Relaxed crystal structures

Ca2CdO3 (I4/mmm), relaxed in r2SCAN+rVV10:
{"group": "I4/mmm", "cell": {"a": 3.362, "c": 14.173}, "sites": [["Cd", "2a", 0, 0, 0], ["Ca", "4e", 0, 0, 0.3359], ["O", "2b", 0, 0, 0.5], ["O", "4e", 0, 0, 0.1671]]}

Na2CdOF2 (I4/mmm), relaxed in r2SCAN+rVV10:
{"group": "I4/mmm", "cell": {"a": 3.219, "c": 14.278}, "sites": [["Cd", "2a", 0, 0, 0], ["Na", "4e", 0, 0, 0.3322], ["O", "2b", 0, 0, 0.5], ["F", "4e", 0, 0, 0.1716]]}

Cd5MnO4(OH)7F2 (P3m1), relaxed in r2SCAN+rVV10:
{"group": "P3m1", "cell": {"a": 6.887, "c": 8.41}, "sites": [["Cd", "3d", 0.5019, 0.4981, 0], ["Cd", "1a", 0, 0, 0.2618], ["Cd", "1a", 0, 0, 0.7761], ["F", "1a", 0, 0, 0.521], ["F", "1b", "1/3", "2/3", 0.1139], ["O", "3d", 0.8272, 0.1728, 0.1517], ["H", "3d", 0.7878, 0.2122, 0.2519], ["O", "3d", 0.1728, 0.8272, 0.855], ["H", "3d", 0.2182, 0.7818, 0.7583], ["O", "1c", "2/3", "1/3", 0.8661], ["H", "1c", "2/3", "1/3", 0.7518], ["Mn", "1b", "1/3", "2/3", 0.4343], ["O", "1b", "1/3", "2/3", 0.628], ["O", "3d", 0.2062, 0.7938, 0.3779]]}

Na5Cd4ReO10 (C2/m), relaxed in r2SCAN+rVV10:
{"group": "C2/m", "cell": {"a": 5.59, "b": 16.52, "c": 5.588, "beta": 107.34}, "sites": [["Re", "2a", 0, 0, 0], ["Na", "2d", 0, 0.5, 0.5], ["Na", "4g", 0, 0.4001, 0], ["Na", "4h", 0, 0.1001, 0.5], ["Cd", "4g", 0, 0.2018, 0], ["Cd", "4h", 0, 0.2967, 0.5], ["O", "4i", 0.207, 0, 0.7931], ["O", "8j", 0.2046, 0.0812, 0.2049], ["O", "8j", 0.2591, 0.2015, 0.7462]]}

Cs3Cd2NbS6 (C2/c), relaxed in r2SCAN+rVV10:
{"group": "C2/c", "cell": {"a": 11.699, "b": 12.131, "c": 11.521, "beta": 106.04}, "sites": [["Nb", "4e", 0, 0.7412, 0.75], ["Cs", "4e", 0, 0.3752, 0.75], ["Cs", "8f", 0.8465, 0.0966, 0.905], ["Cd", "8f", 0.8328, 0.7349, 0.9198], ["S", "8f", 0.857, 0.8636, 0.0954], ["S", "8f", 0.8335, 0.8468, 0.7249], ["S", "8f", 0.0274, 0.6314, 0.9175]]}

Cs3Cd2VS6 (C2/c), relaxed in r2SCAN+rVV10:
{"group": "C2/c", "cell": {"a": 11.604, "b": 12.01, "c": 11.371, "beta": 105.66}, "sites": [["V", "4e", 0, 0.7402, 0.75], ["Cs", "4e", 0, 0.3775, 0.75], ["Cs", "8f", 0.8458, 0.0993, 0.9076], ["Cd", "8f", 0.8353, 0.7344, 0.9192], ["S", "8f", 0.8564, 0.8641, 0.0968], ["S", "8f", 0.8446, 0.8445, 0.7256], ["S", "8f", 0.0293, 0.6346, 0.9106]]}

TlCd3O(OH)4F3 (P1), relaxed in r2SCAN+rVV10:
{"group": "P1", "cell": {"a": 5.46, "b": 4.767, "c": 6.944, "alpha": 89.68, "beta": 89.84, "gamma": 92.63}, "sites": [["Tl", "1a", 0, 0, 0], ["Cd", "1a", 0.0087, 0.0005, 0.5006], ["Cd", "1a", 0.508, 0.5347, 0.2433], ["Cd", "1a", 0.5363, 0.5062, 0.7586], ["O", "1a", 0.36, 0.2228, 0.0032], ["O", "1a", 0.6425, 0.7765, 0.5026], ["O", "1a", 0.1435, 0.7451, 0.2554], ["O", "1a", 0.8912, 0.2738, 0.7434], ["O", "1a", 0.6536, 0.7953, 0.9979], ["H", "1a", 0.4723, 0.0588, 0.0035], ["H", "1a", 0.5389, 0.938, 0.5062], ["H", "1a", 0.0321, 0.5775, 0.2578], ["H", "1a", 1.0067, 0.4375, 0.743], ["F", "1a", 0.3721, 0.2456, 0.5001], ["F", "1a", 0.8616, 0.2834, 0.2561], ["F", "1a", 0.171, 0.7366, 0.7466]]}

TlCd5O(OH)6F5 (P1), relaxed in r2SCAN+rVV10:
{"group": "P1", "cell": {"a": 6.458, "b": 5.872, "c": 8.018, "alpha": 77.5, "beta": 69.96, "gamma": 73.05}, "sites": [["Tl", "1a", 0.0022, -0.0184, 0.0058], ["Cd", "1a", 0.6844, 0.674, 0.348], ["Cd", "1a", 0.3256, 0.3223, 0.66], ["Cd", "1a", -0.0022, -0.0119, 0.5], ["Cd", "1a", 0.6704, 0.67, 0.8185], ["Cd", "1a", 0.3298, 0.333, 0.1792], ["O", "1a", 0.1778, 0.0186, 0.1878], ["O", "1a", 0.8485, 0.6903, 0.5364], ["O", "1a", 0.1526, 0.2935, 0.4743], ["O", "1a", 0.8283, 0.9779, 0.8143], ["O", "1a", 0.6554, 0.0674, 0.2085], ["O", "1a", 0.3403, 0.9389, 0.7929], ["O", "1a", 0.02, 0.5934, 0.1238], ["H", "1a", 0.3069, 0.8781, 0.1691], ["H", "1a", 0.0274, 0.4482, 0.4977], ["H", "1a", 0.7029, 0.1215, 0.8323], ["H", "1a", 0.6737, 0.1448, 0.298], ["H", "1a", 0.3248, 0.8611, 0.7022], ["H", "1a", -0.0024, 0.519, 0.0349], ["F", "1a", 0.5278, 0.6261, 0.1311], ["F", "1a", 0.4789, 0.3724, 0.8649], ["F", "1a", 0.6745, 0.2807, 0.4578], ["F", "1a", 0.3267, 0.7117, 0.5463], ["F", "1a", 0.9793, 0.3882, 0.8815]]}

TlCd5O(OH)6F5 (Pm), relaxed in r2SCAN+rVV10:
{"group": "Pm", "cell": {"a": 7.376, "b": 3.481, "c": 10.831, "beta": 101.56}, "sites": [["Tl", "1a", -0.0184, 0, -0.0055], ["Cd", "1a", 0.6548, 0, 0.3461], ["Cd", "1a", 0.3269, 0, 0.6698], ["Cd", "1b", 0.167, 0.5, 0.3251], ["Cd", "1b", 0.8371, 0.5, 0.6776], ["Cd", "1b", 0.5095, 0.5, -0.0083], ["O", "1a", 0.1566, 0, 0.1822], ["O", "1a", 0.8257, 0, 0.5376], ["O", "1a", 0.5036, 0, 0.8644], ["O", "1a", 0.8384, 0, 0.8128], ["O", "1b", 0.8188, 0.5, 0.0608], ["O", "1b", 0.4735, 0.5, 0.3735], ["O", "1b", 0.1557, 0.5, 0.7074], ["F", "1a", 0.5042, 0, 0.1392], ["F", "1a", 0.1689, 0, 0.4617], ["F", "1b", 0.8541, 0.5, 0.3032], ["F", "1b", 0.5096, 0.5, 0.6203], ["F", "1b", 0.1968, 0.5, 0.9683], ["H", "1a", 0.2829, 0, 0.1649], ["H", "1a", 0.9496, 0, 0.5193], ["H", "1a", 0.6295, 0, 0.8424], ["H", "1b", 0.8342, 0.5, 0.1533], ["H", "1b", 0.4908, 0.5, 0.466], ["H", "1b", 0.1757, 0.5, 0.7989]]}

TlCaCd4O(OH)6F5 (Pm), relaxed in r2SCAN+rVV10:
{"group": "Pm", "cell": {"a": 7.365, "b": 3.508, "c": 10.884, "beta": 101.73}, "sites": [["Tl", "1a", 0.9815, 0, 0.997], ["Cd", "1a", 0.6548, 0, 0.3442], ["Cd", "1a", 0.3232, 0, 0.6706], ["Cd", "1b", 0.1669, 0.5, 0.3247], ["Ca", "1b", 0.8301, 0.5, 0.676], ["Cd", "1b", 0.5085, 0.5, 0.9915], ["O", "1a", 0.1568, 0, 0.183], ["O", "1a", 0.8288, 0, 0.5328], ["O", "1a", 0.5025, 0, 0.8646], ["O", "1a", 0.842, 0, 0.8165], ["O", "1b", 0.8176, 0.5, 0.0614], ["O", "1b", 0.4736, 0.5, 0.3717], ["O", "1b", 0.1546, 0.5, 0.7076], ["F", "1a", 0.5043, 0, 0.1387], ["F", "1a", 0.1747, 0, 0.4613], ["F", "1b", 0.855, 0.5, 0.3023], ["F", "1b", 0.5096, 0.5, 0.6207], ["F", "1b", 0.1969, 0.5, 0.9693], ["H", "1a", 0.2831, 0, 0.1655], ["H", "1a", 0.9508, 0, 0.5118], ["H", "1a", 0.6297, 0, 0.8449], ["H", "1b", 0.8324, 0.5, 0.1533], ["H", "1b", 0.4897, 0.5, 0.4635], ["H", "1b", 0.1757, 0.5, 0.7988]]}

TlCd5O(OH)6F5 (Pm), relaxed in r2SCAN+rVV10:
{"group": "Pm", "cell": {"a": 7.223, "b": 3.442, "c": 11.12, "beta": 100.78}, "sites": [["Tl", "1a", 0.0102, 0, 0.9876], ["Cd", "1a", 0.6577, 0, 0.3419], ["Cd", "1a", 0.319, 0, 0.667], ["Cd", "1b", 0.1631, 0.5, 0.3244], ["Cd", "1b", 0.837, 0.5, 0.6645], ["Cd", "1b", 0.4908, 0.5, 1.0005], ["O", "1a", 0.1538, 0, 0.1924], ["O", "1a", 0.8291, 0, 0.5298], ["O", "1a", 0.8246, 0, 0.8004], ["O", "1b", 0.8085, 0.5, 0.0375], ["O", "1b", 0.4761, 0.5, 0.3773], ["O", "1b", 0.1559, 0.5, 0.7138], ["O", "1b", 0.1839, 0.5, 0.9558], ["F", "1a", 0.4907, 0, 0.8646], ["F", "1a", 0.5098, 0, 0.141], ["F", "1a", 0.1698, 0, 0.4648], ["F", "1b", 0.8439, 0.5, 0.2869], ["F", "1b", 0.5067, 0.5, 0.624], ["H", "1a", 0.2828, 0, 0.1767], ["H", "1a", 0.9553, 0, 0.5103], ["H", "1a", 0.6994, 0, 0.8223], ["H", "1b", 0.831, 0.5, 0.1273], ["H", "1b", 0.4915, 0.5, 0.4665], ["H", "1b", 0.1706, 0.5, 0.805]]}

TlCd5O(OH)6F5 (P1), relaxed in r2SCAN+rVV10:
{"group": "P1", "cell": {"a": 6.532, "b": 5.841, "c": 8.109, "alpha": 75.86, "beta": 69, "gamma": 71.13}, "sites": [["Tl", "1a", -0.0041, 0.0133, 0.9969], ["Cd", "1a", 0.672, 0.6715, 0.3254], ["Cd", "1a", 0.3165, 0.325, 0.6708], ["Cd", "1a", 0.0018, 0.009, 0.5041], ["Cd", "1a", 0.6824, 0.6516, 0.8377], ["Cd", "1a", 0.3166, 0.3309, 0.1651], ["O", "1a", 0.1553, 0.0172, 0.2075], ["O", "1a", 0.1649, 0.312, 0.465], ["O", "1a", 0.8348, 0.9683, 0.7981], ["O", "1a", 0.6396, 0.0678, 0.2121], ["O", "1a", 0.363, 0.921, 0.7937], ["O", "1a", 0.0105, 0.6176, 0.1095], ["O", "1a", 0.9859, 0.3881, 0.885], ["H", "1a", 0.2811, 0.8692, 0.1885], ["H", "1a", 0.0394, 0.4592, 0.4853], ["H", "1a", 0.7053, 0.1134, 0.8155], ["H", "1a", 0.6536, 0.1439, 0.3011], ["H", "1a", 0.3463, 0.8456, 0.7056], ["H", "1a", -0.0013, 0.5337, 0.0173], ["F", "1a", 0.4996, 0.6222, 0.1431], ["F", "1a", 0.4917, 0.3669, 0.8599], ["F", "1a", 0.673, 0.2862, 0.4621], ["F", "1a", 0.3266, 0.7205, 0.5395], ["F", "1a", 0.8214, 0.7153, 0.5258]]}
